AlInWO6 (P312)

AlInWO6 was built from Al2WO6 (P-31m; itself a constructed crystal) by replacing 50% of the Al by In in an ordered pattern.

HSE06: hybrid DFT (our DFT code), gave the structure
r2SCAN: meta-GGA DFT (our DFT code), relaxed for itself
HSE12+SOC: hybrid DFT (our DFT code), relaxed for itself

Computing times, on virtual CPUs of a shared AMD EPYC server
Method | k-points | One run
HSE06 (our DFT code) | 6×6×6 | 78 s on 2 CPUs
r2SCAN (our DFT code) | 6×6×6 | 28 s on 1 CPU
r2SCAN-L (VASP) | 6×6×6 | not given
LAK (VASP) | 6×6×6 | not given
HSE12+SOC (our DFT code) | 4×4×4 | 3.6 min on 2 CPUs
One run is the wall time to compute the 9-atom cell from scratch, at fixed geometry with those k-points, plus any analysis of its bands, orbitals and charges, which differs between methods. Semilocal runs correct the energies, forces and stresses of HSE12+SOC (our DFT code) for a coarse k-mesh, and a single run's time leaves them out.

HSE12 is a refit of the screened hybrid HSE06, with more exact exchange.

The crystal is trigonal (P312). Its primitive cell in JSON:
{"lattice_angstrom": [[2.4945, -4.3205, 0.0], [2.4945, 4.3205, 0.0], [0.0, 0.0, 4.3576]], "species": ["O", "O", "O", "O", "O", "O", "In", "Al", "W"], "fractional": [[0.3318, 0.0331, 0.249], [0.7013, 0.0331, 0.751], [0.9669, 0.2987, 0.249], [0.9669, 0.6682, 0.751], [0.7013, 0.6682, 0.249], [0.3318, 0.2987, 0.751], [0.3333, 0.6667, 0.0], [0.6667, 0.3333, 0.0], [0.0, 0.0, 0.5]]}

Property | Method and value
Band gap (eV) | HSE06 gives 3.76, r2SCAN gives 2.71, HSE12+SOC gives 4.11
Formation energy (eV/atom) | HSE06 gives −2.145, r2SCAN gives −2.361
Volume per atom (Å³) | HSE06 gives 10.44, r2SCAN gives 10.50, HSE12+SOC gives 10.36
Bulk modulus (GPa) | HSE12+SOC gives 252
Harmonic-mean electron mass (m_e) | r2SCAN gives 1.090, HSE12+SOC gives 1.022
Harmonic-mean hole mass (m_e) | r2SCAN gives 0.96, HSE12+SOC gives 0.92

In HSE06 the gap is indirect.

At 0 K, HSE06 finds no imaginary vibration at the zone centre. Its HSE06 energy of mixing from Al2WO6 and In2WO6 in the P-31m structure is +40 meV/atom.